Relaxed structures from a DFT study of Ga on Al's site next to O on N's site in AlN (P63mc)

They can include metastable forms and reference structures, such as a clean host or a free molecule. Learned potentials proposed many of the starting structures, and made any amorphous part.

A periodic cell (Al79GaN79O, charge +1), relaxed in HSE06:
160
Lattice="-12.419 0 0 6.2095 -5.3776 9.9362 -1.5524 13.4439 0" pbc="T T T"
Ga -12.514 1.848 0.036
Al -9.264 1.813 0.006
Al -10.86 4.501 0.005
Al -7.761 4.483 0
Al -4.659 4.482 0.001
Al -1.565 4.502 0
Al -12.419 7.176 -0.001
Al -9.313 7.175 0.002
Al -6.211 7.168 0.004
Al -3.107 7.175 0.002
Al -7.76 9.857 0.003
Al -4.662 9.855 0.004
Al -12.411 12.492 0.005
Al -9.304 12.541 0.002
Al -6.211 12.543 0.001
Al -3.117 12.532 0.005
N -10.866 -0.879 1.876
N -7.761 -0.896 1.896
N -4.657 -0.896 1.899
N -1.553 -0.895 1.897
N -9.329 1.783 1.876
N -6.214 1.791 1.893
N -3.101 1.79 1.893
N 0.009 1.787 1.939
N -10.868 4.48 1.896
N -7.767 4.476 1.895
N -4.656 4.479 1.898
N -1.548 4.478 1.894
N -9.315 7.171 1.9
N -6.211 7.168 1.903
N -3.104 7.171 1.9
N 0 7.172 1.896
N -10.868 9.864 1.896
N -7.761 9.859 1.904
N -4.658 9.858 1.903
N -1.551 9.866 1.895
Al -10.859 0.892 2.516
Al -7.76 0.894 2.484
Al -4.659 0.896 2.483
Al -1.566 0.887 2.505
Al -9.318 3.587 2.486
Al -6.21 3.585 2.483
Al -3.104 3.585 2.485
Al 0.002 3.601 2.505
Al -10.868 6.278 2.484
Al -7.764 6.272 2.483
Al -4.656 6.273 2.484
Al -1.552 6.276 2.484
Al -9.315 8.964 2.485
Al -6.21 8.96 2.488
Al -3.103 8.963 2.484
Al -0.001 8.964 2.482
Al -4.66 11.649 2.486
Al -10.863 11.652 2.483
Al -7.76 11.65 2.486
Al -1.555 11.654 2.486
N -9.32 -1.788 4.376
N -6.212 -1.791 4.387
N -3.103 -1.791 4.385
N 0.003 -1.788 4.38
N -7.767 0.9 4.377
N -4.658 0.9 4.379
N -1.553 0.897 4.391
N 1.554 0.896 4.394
N -9.317 3.581 4.379
N -6.211 3.585 4.38
N -3.103 3.584 4.381
N 0 3.585 4.39
N -7.763 6.271 4.383
N -4.657 6.273 4.385
N -1.552 6.272 4.38
N 1.551 6.271 4.38
N -9.316 8.964 4.386
N -6.21 8.962 4.397
N -3.103 8.964 4.384
N -0.001 8.963 4.379
Al -7.767 -0.892 4.963
Al -4.656 -0.891 4.962
Al -1.55 -0.896 4.973
Al 1.552 -0.897 4.98
Al -9.313 1.795 4.979
Al -6.211 1.794 4.966
Al -3.107 1.795 4.972
Al -0.002 1.794 4.98
Al -7.763 4.477 4.966
Al -4.657 4.478 4.965
Al -1.554 4.482 4.973
Al 1.553 4.481 4.973
Al -9.318 7.167 4.961
Al -6.21 7.162 4.959
Al -3.102 7.168 4.963
Al -0.001 7.169 4.966
Al -7.766 9.861 4.962
Al -4.651 9.861 4.96
Al -1.55 9.86 4.965
Al 1.547 9.861 4.962
N -6.204 -3.588 6.883
N -3.105 -3.586 6.877
N 0 -3.583 6.864
N 3.102 -3.582 6.86
N -7.766 -0.894 6.86
N -4.655 -0.892 6.86
N -1.552 -0.898 6.87
N 1.552 -0.896 6.872
N -6.211 1.793 6.864
N -3.104 1.793 6.868
N 0 1.791 6.873
N 3.104 1.794 6.871
N -7.763 4.48 6.866
N -4.657 4.48 6.865
N -1.552 4.48 6.868
N 1.552 4.479 6.868
N -9.316 7.166 6.86
N -6.209 7.17 6.876
N -3.103 7.169 6.863
N 0 7.17 6.864
Al -6.21 -1.777 7.428
Al -3.106 -1.784 7.443
Al -4.657 0.902 7.449
Al -6.21 3.585 7.449
Al -7.77 6.269 7.441
Al -4.647 6.267 7.442
Al 1.548 6.27 7.45
Al -6.204 8.958 7.369
Al -3.095 8.957 7.441
Al -0.001 8.961 7.445
Al 3.092 8.955 7.428
Al 0.001 -1.792 7.454
Al 3.104 -1.791 7.451
Al -7.763 0.9 7.451
Al -1.553 0.898 7.455
Al 1.552 0.897 7.458
Al -3.103 3.585 7.453
Al -0.001 3.584 7.456
Al 3.103 3.586 7.455
Al -1.549 6.271 7.45
O -4.596 -4.517 9.309
N -1.56 -4.487 9.343
N 1.545 -4.486 9.345
N 4.627 -4.509 9.326
N -6.201 -1.752 9.325
N -3.119 -1.805 9.345
N -4.656 0.903 9.348
N 4.656 0.905 9.348
N -6.209 3.593 9.348
N -7.758 6.292 9.344
N -4.655 6.283 9.344
N -1.552 6.272 9.35
N 1.549 6.269 9.349
N -0.004 -1.796 9.351
N 3.108 -1.795 9.35
N -1.556 0.893 9.353
N 1.552 0.896 9.355
N -3.104 3.589 9.351
N -0.001 3.582 9.354
N 3.105 3.592 9.352
Al 0.002 -3.586 9.934
Al 3.082 -3.585 9.935
Al -4.654 4.477 9.935
Al 4.656 4.48 9.935

A periodic cell (Al79GaN79O, charge -1), relaxed in HSE06:
160
Lattice="-12.419 0 0 6.2095 -5.3776 9.9362 -1.5524 13.4439 0" pbc="T T T"
Al -6.188 1.799 0.014
Al -3.097 1.801 0.014
Al -10.887 4.452 0.007
Al -1.568 4.492 0.014
Al -12.426 7.158 0.001
Al -10.855 9.82 0.015
Al -3.081 12.579 0.002
Ga -12.29 1.749 0.133
N -10.855 -0.891 1.882
N -7.757 -0.901 1.898
N -4.659 -0.891 1.897
N -1.548 -0.883 1.903
N -9.316 1.78 1.893
N -6.211 1.797 1.912
N -3.132 1.8 1.915
N -10.881 4.479 1.911
N -7.775 4.468 1.886
N -4.665 4.483 1.896
N -1.577 4.508 1.916
N -9.318 7.165 1.893
N -6.215 7.166 1.892
N -3.11 7.182 1.886
N -0.006 7.172 1.903
N -10.862 9.845 1.911
N -7.759 9.855 1.893
N -4.657 9.862 1.892
N -1.545 9.871 1.886
N -0.098 1.852 2.152
Al -10.914 0.924 2.443
Al -7.768 0.894 2.477
Al -4.67 0.899 2.494
Al -1.603 0.902 2.544
Al -9.329 3.571 2.478
Al -6.217 3.586 2.484
Al -3.113 3.588 2.497
Al -0.033 3.631 2.547
Al -10.871 6.272 2.484
Al -7.773 6.26 2.463
Al -4.653 6.274 2.468
Al -1.565 6.29 2.493
Al -9.309 8.956 2.484
Al -6.209 8.961 2.472
Al -3.096 8.971 2.465
Al 0 8.965 2.487
Al -7.761 11.65 2.478
Al -10.864 11.651 2.474
Al -4.654 11.662 2.467
Al -1.545 11.667 2.477
N -9.314 -1.795 4.375
N -6.208 -1.799 4.378
N -3.107 -1.781 4.357
N 0 -1.791 4.378
N -7.765 0.893 4.381
N -4.67 0.896 4.391
N -1.593 0.882 4.437
N 1.552 0.891 4.378
N -9.324 3.581 4.381
N -6.213 3.587 4.383
N -3.11 3.586 4.397
N -0.008 3.631 4.441
N -7.777 6.259 4.353
N -4.645 6.268 4.358
N -1.559 6.288 4.393
N 1.552 6.283 4.384
N -9.304 8.963 4.381
N -6.202 8.955 4.372
N -3.09 8.963 4.356
N 0.004 8.965 4.384
Al -0.012 1.799 4.927
Al -6.213 7.139 4.912
Al -4.634 9.872 4.915
Al -7.762 -0.901 4.965
Al -4.659 -0.898 4.966
Al -1.557 -0.904 4.979
Al 1.555 -0.892 4.962
Al -9.324 1.784 4.961
Al -6.219 1.791 4.97
Al -3.125 1.793 4.994
Al -7.77 4.474 4.963
Al -4.661 4.484 4.974
Al -1.567 4.498 4.994
Al 1.556 4.494 4.985
Al -9.312 7.172 4.965
Al -3.112 7.181 4.974
Al 0 7.175 4.976
Al -7.754 9.856 4.968
Al -1.548 9.861 4.971
Al 1.559 9.86 4.968
N -3.06 -3.554 6.781
N -6.217 7.107 6.775
N -6.166 -3.607 6.876
N 0.008 -3.589 6.865
N 3.122 -3.585 6.862
N -7.758 -0.907 6.859
N -4.658 -0.901 6.86
N -1.547 -0.903 6.873
N 1.555 -0.9 6.864
N -6.213 1.787 6.869
N -3.116 1.792 6.885
N -0.003 1.795 6.853
N 3.103 1.79 6.864
N -7.764 4.471 6.861
N -4.658 4.479 6.868
N -1.563 4.489 6.886
N 1.559 4.49 6.88
N -9.309 7.173 6.86
N -3.112 7.177 6.873
N 0.004 7.173 6.873
Al -6.125 8.908 7.282
Al -3.106 -1.798 7.435
Al -1.552 0.894 7.441
Al 1.546 0.896 7.44
Al -0.001 3.586 7.442
Al -7.759 6.27 7.428
Al -6.205 -1.806 7.479
Al 0.005 -1.799 7.454
Al 3.109 -1.795 7.457
Al -7.765 0.886 7.453
Al -4.665 0.885 7.463
Al -6.208 3.581 7.453
Al -3.112 3.584 7.465
Al 3.106 3.582 7.452
Al -4.664 6.278 7.478
Al -1.555 6.284 7.462
Al 1.561 6.284 7.463
Al -3.111 8.97 7.481
Al 0.012 8.969 7.46
Al 3.127 8.967 7.48
O -5.525 8.543 8.896
N -3.122 -1.823 9.331
N -6.247 -1.725 9.348
N -1.553 0.879 9.346
N 1.549 0.903 9.344
N 4.642 0.908 9.349
N 0.004 3.582 9.346
N 3.112 3.598 9.349
N -7.738 6.295 9.326
N -1.491 -4.466 9.377
N 1.564 -4.472 9.355
N 4.616 -4.479 9.352
N 0.004 -1.789 9.35
N 3.094 -1.783 9.355
N -4.659 0.884 9.36
N -6.208 3.571 9.351
N -3.092 3.561 9.358
N -4.623 6.193 9.375
N -1.537 6.272 9.355
N 1.567 6.28 9.359
Al -3.152 -3.631 9.915
Al -1.566 -0.922 9.922
Al 1.548 -0.89 9.934
Al -3.105 1.773 9.932
Al -0.006 1.788 9.927
Al 3.101 1.804 9.927
Al -1.549 4.479 9.93
Al 1.555 4.488 9.928
Al 4.672 4.497 9.925
Al -6.173 7.188 9.909
Al -3.099 7.17 9.929
Al 0.01 7.181 9.934

A periodic cell (Al79GaN79O, charge +1), relaxed in DD-r2SCAN (23.6% exact exchange):
160
Lattice="-12.3744 0 0 6.1872 -5.3583 9.9012 -1.5468 13.3956 0" pbc="T T T"
Ga -12.467 1.84 0.035
Al -9.232 1.806 0.005
Al -10.821 4.484 0.004
Al -7.733 4.466 -0.001
Al -4.642 4.466 0.001
Al -1.559 4.485 0
Al -9.28 7.149 0.002
Al -6.189 7.142 0.004
Al -3.096 7.149 0.002
Al -12.374 7.15 -0.001
Al -7.732 9.821 0.003
Al -4.645 9.819 0.004
Al -12.367 12.449 0.005
Al -9.271 12.496 0.002
Al -6.189 12.498 0.001
Al -3.106 12.487 0.005
N -10.827 -0.876 1.868
N -7.734 -0.893 1.889
N -4.64 -0.893 1.892
N -1.547 -0.892 1.89
N -9.296 1.777 1.869
N -6.192 1.784 1.886
N -3.09 1.783 1.886
N 0.009 1.78 1.929
N -10.829 4.464 1.889
N -7.74 4.459 1.888
N -4.64 4.462 1.891
N -1.542 4.461 1.887
N -9.282 7.145 1.893
N -6.188 7.142 1.896
N -3.093 7.145 1.893
N 0 7.146 1.889
N -10.829 9.828 1.889
N -7.733 9.823 1.896
N -4.642 9.822 1.896
N -1.546 9.831 1.888
Al -10.821 0.889 2.506
Al -7.732 0.89 2.475
Al -4.643 0.893 2.474
Al -1.56 0.883 2.495
Al -9.285 3.574 2.477
Al -6.188 3.572 2.474
Al -3.093 3.572 2.476
Al 0.002 3.588 2.495
Al -7.736 6.249 2.474
Al -4.64 6.25 2.475
Al -10.829 6.255 2.475
Al -1.546 6.253 2.475
Al -9.281 8.931 2.476
Al -6.188 8.928 2.479
Al -3.092 8.931 2.475
Al -0.001 8.931 2.473
Al -10.824 11.61 2.474
Al -7.733 11.608 2.477
Al -4.643 11.607 2.477
Al -1.55 11.612 2.477
N -9.286 -1.782 4.361
N -6.189 -1.785 4.371
N -3.092 -1.785 4.369
N 0.003 -1.782 4.364
N -7.739 0.897 4.361
N -4.641 0.896 4.363
N -1.547 0.893 4.374
N 1.548 0.892 4.377
N -9.284 3.568 4.363
N -6.188 3.572 4.364
N -3.092 3.571 4.365
N 0 3.571 4.374
N -7.735 6.248 4.368
N -1.546 6.249 4.365
N 1.545 6.249 4.364
N -4.64 6.25 4.369
N -9.282 8.932 4.371
N -6.188 8.93 4.381
N -3.092 8.932 4.368
N -0.001 8.93 4.363
Al -7.739 -0.889 4.946
Al -4.639 -0.888 4.945
Al -6.188 1.787 4.948
Al -7.735 4.461 4.948
Al -4.64 4.462 4.947
Al -9.284 7.141 4.944
Al -6.188 7.136 4.942
Al -3.091 7.142 4.946
Al -0.001 7.143 4.948
Al -7.738 9.825 4.945
Al -4.635 9.826 4.943
Al -1.544 9.825 4.947
Al 1.542 9.825 4.944
Al -1.545 -0.893 4.955
Al 1.546 -0.894 4.962
Al -9.28 1.788 4.961
Al -3.096 1.788 4.954
Al -0.002 1.787 4.962
Al -1.549 4.466 4.955
Al 1.547 4.465 4.955
N -0.001 -3.571 6.839
N 3.091 -3.57 6.836
N -7.738 -0.891 6.836
N -4.638 -0.889 6.836
N -1.547 -0.895 6.845
N 1.546 -0.894 6.847
N -6.188 1.786 6.84
N -3.093 1.787 6.843
N 0 1.784 6.848
N 3.092 1.787 6.846
N -7.735 4.464 6.841
N -4.64 4.464 6.84
N -1.546 4.464 6.844
N 1.546 4.463 6.843
N -9.283 7.14 6.835
N -3.092 7.143 6.839
N 0 7.144 6.84
N -6.182 -3.575 6.859
N -3.095 -3.574 6.853
N -6.187 7.145 6.852
Al -6.182 8.926 7.345
Al -6.188 -1.772 7.403
Al -3.095 -1.778 7.416
Al 0 -1.786 7.427
Al 3.093 -1.785 7.424
Al -7.735 0.897 7.424
Al -4.64 0.899 7.423
Al -1.548 0.894 7.428
Al 1.546 0.894 7.432
Al -6.188 3.572 7.423
Al -3.092 3.572 7.426
Al -0.001 3.571 7.43
Al 3.091 3.572 7.428
Al -7.742 6.246 7.415
Al -4.631 6.244 7.415
Al -1.544 6.248 7.424
Al 1.543 6.247 7.423
Al -3.084 8.925 7.415
Al -0.002 8.928 7.419
Al 3.081 8.923 7.402
O -4.582 -4.5 9.276
N -1.556 -4.471 9.31
N 1.54 -4.47 9.312
N 4.613 -4.492 9.293
N -3.108 -1.799 9.312
N -0.004 -1.789 9.318
N 3.097 -1.789 9.317
N -6.179 -1.749 9.293
N -4.639 0.899 9.315
N -1.551 0.89 9.319
N 1.547 0.893 9.321
N 4.64 0.901 9.315
N -6.187 3.58 9.315
N -3.093 3.576 9.318
N -0.002 3.569 9.321
N 3.094 3.578 9.319
N -1.547 6.249 9.316
N 1.544 6.246 9.316
N -7.729 6.27 9.311
N -4.639 6.261 9.311
Al 0.002 -3.573 9.899
Al 3.072 -3.572 9.9
Al -4.637 4.461 9.9
Al 4.639 4.464 9.9

A periodic cell (Al79GaN79O, charge -1), relaxed in DD-r2SCAN (23.6% exact exchange):
160
Lattice="-12.3744 0 0 6.1872 -5.3583 9.9012 -1.5468 13.3956 0" pbc="T T T"
Al -6.166 1.792 0.015
Al -3.085 1.795 0.016
Al -10.847 4.435 0.009
Al -4.644 4.471 -0.001
Al -1.561 4.475 0.016
Al -12.38 7.132 0.003
Al -10.814 9.786 0.016
Al -6.176 12.513 0
Al -3.068 12.534 0.004
Ga -12.249 1.745 0.141
N -10.815 -0.889 1.876
N -7.727 -0.898 1.892
N -4.641 -0.889 1.892
N -1.542 -0.879 1.898
N -9.281 1.774 1.887
N -6.188 1.79 1.907
N -3.12 1.793 1.91
N -10.841 4.462 1.906
N -7.746 4.452 1.88
N -4.648 4.467 1.891
N -1.571 4.493 1.911
N -9.284 7.139 1.888
N -6.191 7.14 1.887
N -0.005 7.146 1.897
N -3.097 7.156 1.881
N -10.822 9.809 1.906
N -7.73 9.82 1.888
N -4.639 9.827 1.887
N -1.538 9.836 1.881
N -0.101 1.848 2.146
Al -10.876 0.922 2.43
Al -7.739 0.89 2.469
Al -4.653 0.896 2.486
Al -1.597 0.899 2.537
Al -9.295 3.557 2.471
Al -6.194 3.573 2.476
Al -3.101 3.576 2.489
Al -0.033 3.618 2.54
Al -10.83 6.25 2.477
Al -7.744 6.237 2.456
Al -4.635 6.251 2.461
Al -1.558 6.268 2.486
Al -9.274 8.924 2.477
Al -6.185 8.929 2.465
Al -3.084 8.939 2.458
Al 0.002 8.933 2.48
Al -10.824 11.609 2.467
Al -7.731 11.607 2.472
Al -4.636 11.62 2.46
Al -1.538 11.625 2.469
N -3.095 -1.775 4.344
N -7.748 6.237 4.339
N -4.627 6.245 4.344
N -3.077 8.93 4.341
N -9.279 -1.789 4.361
N -6.184 -1.793 4.364
N 0.002 -1.784 4.364
N -7.736 0.889 4.367
N -4.652 0.892 4.377
N -1.586 0.878 4.423
N 1.547 0.889 4.362
N -9.289 3.568 4.367
N -6.19 3.574 4.369
N -3.097 3.573 4.383
N -0.007 3.618 4.427
N -1.552 6.265 4.379
N 1.548 6.26 4.37
N -9.269 8.93 4.367
N -6.178 8.923 4.358
N 0.005 8.932 4.37
Al -7.733 -0.898 4.949
Al 1.55 -0.888 4.945
Al -9.29 1.777 4.944
Al -0.01 1.792 4.912
Al -7.741 4.458 4.946
Al -9.277 7.146 4.95
Al -6.189 7.112 4.896
Al -4.616 9.836 4.899
Al -4.641 -0.896 4.951
Al -1.55 -0.901 4.963
Al -6.196 1.784 4.954
Al -3.112 1.787 4.977
Al -4.643 4.468 4.958
Al -1.56 4.482 4.978
Al 1.551 4.478 4.969
Al 0.001 7.149 4.96
Al -3.099 7.155 4.958
Al -7.725 9.82 4.952
Al -1.541 9.825 4.954
Al 1.556 9.825 4.953
N 0.01 -3.576 6.842
N 3.113 -3.572 6.84
N -3.046 -3.542 6.758
N -7.728 -0.904 6.837
N -4.641 -0.898 6.838
N 1.551 -0.897 6.841
N -6.19 1.78 6.846
N -0.002 1.788 6.831
N 3.094 1.783 6.841
N -7.735 4.455 6.838
N -4.639 4.461 6.845
N -9.274 7.148 6.838
N -6.193 7.081 6.752
N -6.141 -3.596 6.854
N -1.541 -0.9 6.85
N -3.104 1.785 6.862
N -1.556 4.473 6.863
N 1.555 4.473 6.857
N 0.006 7.147 6.85
N -3.099 7.151 6.85
Al -6.099 8.874 7.257
Al -3.094 -1.793 7.41
Al 0.006 -1.793 7.429
Al 3.1 -1.788 7.432
Al -7.736 0.883 7.428
Al -4.647 0.881 7.439
Al -1.545 0.89 7.417
Al 1.542 0.893 7.415
Al -6.184 3.568 7.428
Al -3.099 3.571 7.44
Al 0.001 3.572 7.417
Al 3.097 3.569 7.427
Al -7.729 6.247 7.403
Al -1.548 6.261 7.437
Al 1.557 6.261 7.438
Al 0.014 8.937 7.435
Al -6.181 -1.801 7.455
Al -4.645 6.253 7.452
Al -3.097 8.937 7.456
Al 3.118 8.935 7.457
O -5.503 8.512 8.862
N -1.485 -4.452 9.345
N 1.56 -4.456 9.323
N 4.603 -4.461 9.323
N -3.111 -1.818 9.299
N 0.005 -1.783 9.318
N 3.084 -1.777 9.324
N -6.223 -1.721 9.319
N -4.641 0.881 9.328
N -1.547 0.875 9.315
N 1.545 0.899 9.312
N 4.627 0.904 9.317
N -3.08 3.548 9.327
N -6.184 3.559 9.319
N 0.006 3.569 9.315
N 3.102 3.585 9.317
N -4.605 6.171 9.343
N -1.53 6.249 9.323
N -7.708 6.274 9.294
N 1.563 6.258 9.327
Al -3.144 -3.621 9.881
Al -1.56 -0.921 9.888
Al -3.093 1.766 9.898
Al -0.005 1.781 9.893
Al 3.091 1.797 9.893
Al -1.542 4.462 9.897
Al 1.551 4.472 9.894
Al 4.657 4.482 9.891
Al -3.086 7.143 9.895
Al -6.149 7.166 9.874

A periodic cell (Al79GaN79O, charge +1), relaxed in r2SCAN:
160
Lattice="-12.4284 0 0 6.2142 -5.3816 9.9578 -1.5535 13.4541 0" pbc="T T T"
Al -9.271 1.815 0.007
Al -6.212 1.793 -0.001
Al -3.13 1.795 0
Ga -12.526 1.85 0.039
Al -10.868 4.504 0.006
Al -7.767 4.486 0
Al -4.663 4.485 0.002
Al -1.567 4.505 0.002
Al -12.428 7.181 0
Al -9.32 7.18 0.002
Al -6.216 7.173 0.004
Al -3.11 7.18 0.002
Al -10.871 9.861 0
Al -7.766 9.864 0.004
Al -4.665 9.862 0.004
Al -1.554 9.864 0
Al -12.421 12.501 0.007
Al -3.119 12.541 0.006
Al -9.311 12.55 0.003
Al -6.215 12.553 0.001
N -10.875 -0.881 1.879
N -7.767 -0.897 1.899
N -4.661 -0.897 1.902
N -1.554 -0.896 1.901
N -9.336 1.785 1.88
N -6.218 1.792 1.896
N -3.104 1.791 1.897
N 0.008 1.788 1.944
N -10.877 4.484 1.899
N -7.773 4.479 1.898
N -4.66 4.482 1.901
N -1.55 4.481 1.898
N -9.322 7.176 1.903
N -6.215 7.173 1.906
N -3.106 7.176 1.902
N 0 7.177 1.899
N -10.876 9.871 1.899
N -7.767 9.866 1.906
N -4.662 9.865 1.906
N -1.552 9.873 1.898
Al -10.867 0.892 2.52
Al -7.766 0.894 2.49
Al -4.663 0.897 2.49
Al -1.568 0.887 2.511
Al -9.325 3.59 2.492
Al -6.215 3.588 2.489
Al -3.107 3.588 2.491
Al 0.002 3.605 2.511
Al -10.876 6.283 2.491
Al -7.77 6.276 2.489
Al -4.66 6.277 2.49
Al -1.553 6.28 2.49
Al -9.322 8.97 2.491
Al -6.215 8.967 2.493
Al -3.106 8.97 2.49
Al -0.001 8.97 2.488
Al -10.871 11.661 2.49
Al -7.766 11.659 2.492
Al -4.663 11.657 2.492
Al -1.556 11.662 2.492
N -9.326 -1.79 4.385
N -6.216 -1.793 4.395
N -3.105 -1.793 4.393
N 0.003 -1.79 4.388
N -7.773 0.901 4.385
N -4.661 0.9 4.387
N -1.554 0.897 4.399
N 1.555 0.896 4.401
N -9.324 3.583 4.387
N -6.215 3.588 4.388
N -3.106 3.587 4.389
N 0 3.587 4.398
N -7.769 6.276 4.391
N -4.66 6.278 4.393
N -1.553 6.277 4.389
N 1.552 6.276 4.388
N -9.323 8.971 4.394
N -6.214 8.969 4.404
N -3.106 8.971 4.392
N -0.001 8.969 4.387
Al -7.773 -0.893 4.975
Al -4.66 -0.892 4.974
Al -1.552 -0.897 4.984
Al 1.553 -0.898 4.99
Al -9.321 1.796 4.99
Al -6.215 1.795 4.978
Al -3.11 1.796 4.984
Al -0.002 1.795 4.991
Al -7.769 4.481 4.977
Al -4.66 4.481 4.977
Al -1.556 4.485 4.984
Al 1.554 4.485 4.984
Al -9.325 7.172 4.973
Al -6.214 7.167 4.971
Al -3.104 7.174 4.975
Al -0.001 7.174 4.977
Al -7.772 9.868 4.973
Al -4.655 9.868 4.971
Al -1.551 9.867 4.976
Al 1.549 9.868 4.973
N -6.209 -3.591 6.896
N -3.108 -3.59 6.89
N 0 -3.587 6.878
N 3.105 -3.585 6.874
N -7.771 -0.895 6.874
N -4.658 -0.893 6.874
N -1.553 -0.899 6.883
N 1.553 -0.897 6.885
N -6.215 1.794 6.878
N -3.107 1.794 6.881
N 0 1.792 6.886
N 3.106 1.795 6.884
N -7.769 4.484 6.879
N -4.66 4.483 6.879
N -1.553 4.483 6.882
N 1.553 4.482 6.881
N -9.323 7.171 6.873
N -6.214 7.175 6.889
N -3.105 7.174 6.877
N 0 7.175 6.878
Al -6.215 -1.78 7.445
Al -6.208 8.965 7.387
Al 3.095 8.962 7.445
Al -3.108 -1.786 7.46
Al 0 -1.794 7.471
Al 3.106 -1.793 7.467
Al -7.769 0.901 7.468
Al -4.661 0.902 7.466
Al -1.554 0.898 7.471
Al 1.553 0.898 7.475
Al -6.214 3.587 7.466
Al -3.105 3.587 7.469
Al -0.001 3.587 7.473
Al 3.105 3.588 7.471
Al -7.776 6.274 7.458
Al -4.651 6.271 7.459
Al -1.55 6.276 7.467
Al 1.55 6.275 7.466
Al -3.098 8.964 7.459
Al -0.001 8.967 7.462
O -4.597 -4.522 9.327
N 4.63 -4.513 9.345
N -6.207 -1.753 9.345
N -1.561 -4.491 9.363
N 1.547 -4.489 9.364
N -3.121 -1.807 9.364
N -0.004 -1.797 9.37
N 3.11 -1.796 9.369
N -4.659 0.903 9.367
N -1.557 0.894 9.371
N 1.553 0.897 9.373
N 4.66 0.905 9.367
N -6.214 3.595 9.367
N -3.106 3.591 9.37
N -0.002 3.585 9.373
N 3.107 3.594 9.371
N -7.763 6.296 9.363
N -4.659 6.287 9.363
N -1.553 6.277 9.369
N 1.551 6.274 9.369

A periodic cell (Al79GaN79O, charge -1), relaxed in r2SCAN:
160
Lattice="-12.4284 0 0 6.2142 -5.3816 9.9578 -1.5535 13.4541 0" pbc="T T T"
Al -6.193 1.799 0.016
Al -3.098 1.803 0.016
Al -10.895 4.455 0.01
Al -4.664 4.49 0
Al -1.567 4.494 0.016
Al -12.434 7.163 0.003
Al -10.861 9.829 0.016
Al -6.202 12.568 0.001
Al -3.082 12.588 0.005
Ga -12.293 1.747 0.14
N -10.862 -0.893 1.886
N -7.761 -0.902 1.902
N -4.662 -0.892 1.901
N -1.549 -0.884 1.908
N -9.321 1.782 1.897
N -6.215 1.798 1.916
N -3.133 1.801 1.919
N -10.888 4.482 1.916
N -7.779 4.472 1.89
N -4.668 4.486 1.901
N -1.577 4.512 1.92
N -9.324 7.17 1.898
N -6.218 7.171 1.896
N -3.111 7.187 1.891
N -0.005 7.177 1.907
N -10.869 9.853 1.915
N -7.764 9.863 1.898
N -4.659 9.87 1.897
N -1.545 9.879 1.891
N -0.099 1.854 2.163
Al -10.922 0.925 2.447
Al -7.773 0.894 2.485
Al -4.673 0.9 2.501
Al -9.335 3.574 2.486
Al -6.221 3.588 2.491
Al -3.114 3.591 2.504
Al -10.877 6.277 2.492
Al -7.777 6.265 2.471
Al -4.656 6.278 2.476
Al -1.565 6.295 2.5
Al -9.315 8.963 2.492
Al -6.212 8.968 2.48
Al -3.098 8.978 2.473
Al 0.002 8.972 2.494
Al -10.871 11.66 2.482
Al -7.765 11.658 2.486
Al -4.656 11.671 2.475
Al -1.546 11.676 2.485
Al -1.603 0.903 2.552
Al -0.033 3.633 2.556
N -9.32 -1.796 4.385
N -6.212 -1.8 4.388
N -3.108 -1.783 4.368
N 0.001 -1.792 4.388
N -7.77 0.893 4.391
N -4.672 0.896 4.4
N -1.593 0.882 4.448
N 1.555 0.892 4.387
N -9.329 3.584 4.391
N -6.217 3.589 4.393
N -3.11 3.588 4.407
N -7.781 6.264 4.364
N -4.647 6.272 4.368
N -1.559 6.292 4.403
N 1.555 6.287 4.394
N -9.31 8.969 4.39
N -6.205 8.962 4.382
N -3.091 8.969 4.366
N 0.005 8.971 4.394
N -0.007 3.634 4.451
Al -0.01 1.8 4.94
Al -6.216 7.144 4.926
Al -4.636 9.879 4.929
Al -7.767 -0.901 4.979
Al -4.662 -0.899 4.98
Al -1.557 -0.905 4.992
Al 1.557 -0.892 4.975
Al -9.331 1.785 4.974
Al -6.223 1.792 4.983
Al -3.126 1.794 5.007
Al -7.774 4.477 4.976
Al -4.663 4.487 4.987
Al -1.567 4.501 5.007
Al 1.558 4.497 4.999
Al -9.318 7.178 4.978
Al -3.112 7.186 4.986
Al 0.001 7.18 4.989
Al -7.759 9.864 4.98
Al -1.548 9.868 4.983
Al 1.562 9.868 4.981
N -3.06 -3.558 6.797
N -6.219 7.113 6.791
N -6.169 -3.61 6.891
N 0.011 -3.592 6.88
N 3.126 -3.588 6.878
N -7.762 -0.908 6.875
N -4.66 -0.902 6.875
N -1.547 -0.904 6.889
N 1.558 -0.901 6.879
N -6.216 1.788 6.884
N -3.117 1.793 6.9
N -0.002 1.796 6.868
N 3.107 1.791 6.879
N -7.769 4.474 6.876
N -4.659 4.48 6.883
N -1.562 4.492 6.901
N 1.562 4.493 6.896
N -9.315 7.178 6.875
N -3.112 7.181 6.888
N 0.006 7.178 6.888
Al -6.128 8.914 7.3
Al -7.763 6.275 7.446
Al -6.208 -1.808 7.498
Al -3.107 -1.8 7.453
Al 0.006 -1.801 7.472
Al 3.113 -1.796 7.475
Al -7.769 0.887 7.472
Al -4.667 0.885 7.482
Al -1.551 0.894 7.46
Al 1.548 0.897 7.459
Al -6.211 3.583 7.471
Al -3.112 3.586 7.483
Al 0.001 3.588 7.461
Al 3.11 3.584 7.471
Al -4.665 6.28 7.494
Al -1.554 6.288 7.48
Al 1.564 6.288 7.482
Al -3.109 8.976 7.498
Al 0.014 8.976 7.479
Al 3.131 8.973 7.499
O -5.54 8.556 8.92
N -7.743 6.3 9.347
N -1.493 -4.471 9.396
N 1.566 -4.476 9.376
N 4.62 -4.483 9.373
N -3.124 -1.824 9.352
N 0.005 -1.791 9.371
N 3.098 -1.785 9.376
N -6.249 -1.725 9.369
N -4.661 0.885 9.38
N -1.553 0.88 9.367
N 1.552 0.903 9.364
N 4.647 0.908 9.37
N -6.211 3.574 9.371
N -3.093 3.564 9.379
N 0.006 3.585 9.367
N 3.115 3.601 9.37
N -4.626 6.2 9.394
N -1.537 6.277 9.375
N 1.569 6.284 9.38
Al -3.154 -3.632 9.939
Al -1.566 -0.923 9.946
Al 4.677 4.5 9.949
Al -6.178 7.193 9.933
Al -3.106 1.775 9.956
Al -0.004 1.789 9.951
Al 3.105 1.804 9.951
Al -1.549 4.482 9.954
Al 1.558 4.491 9.952
Al -3.099 7.174 9.953
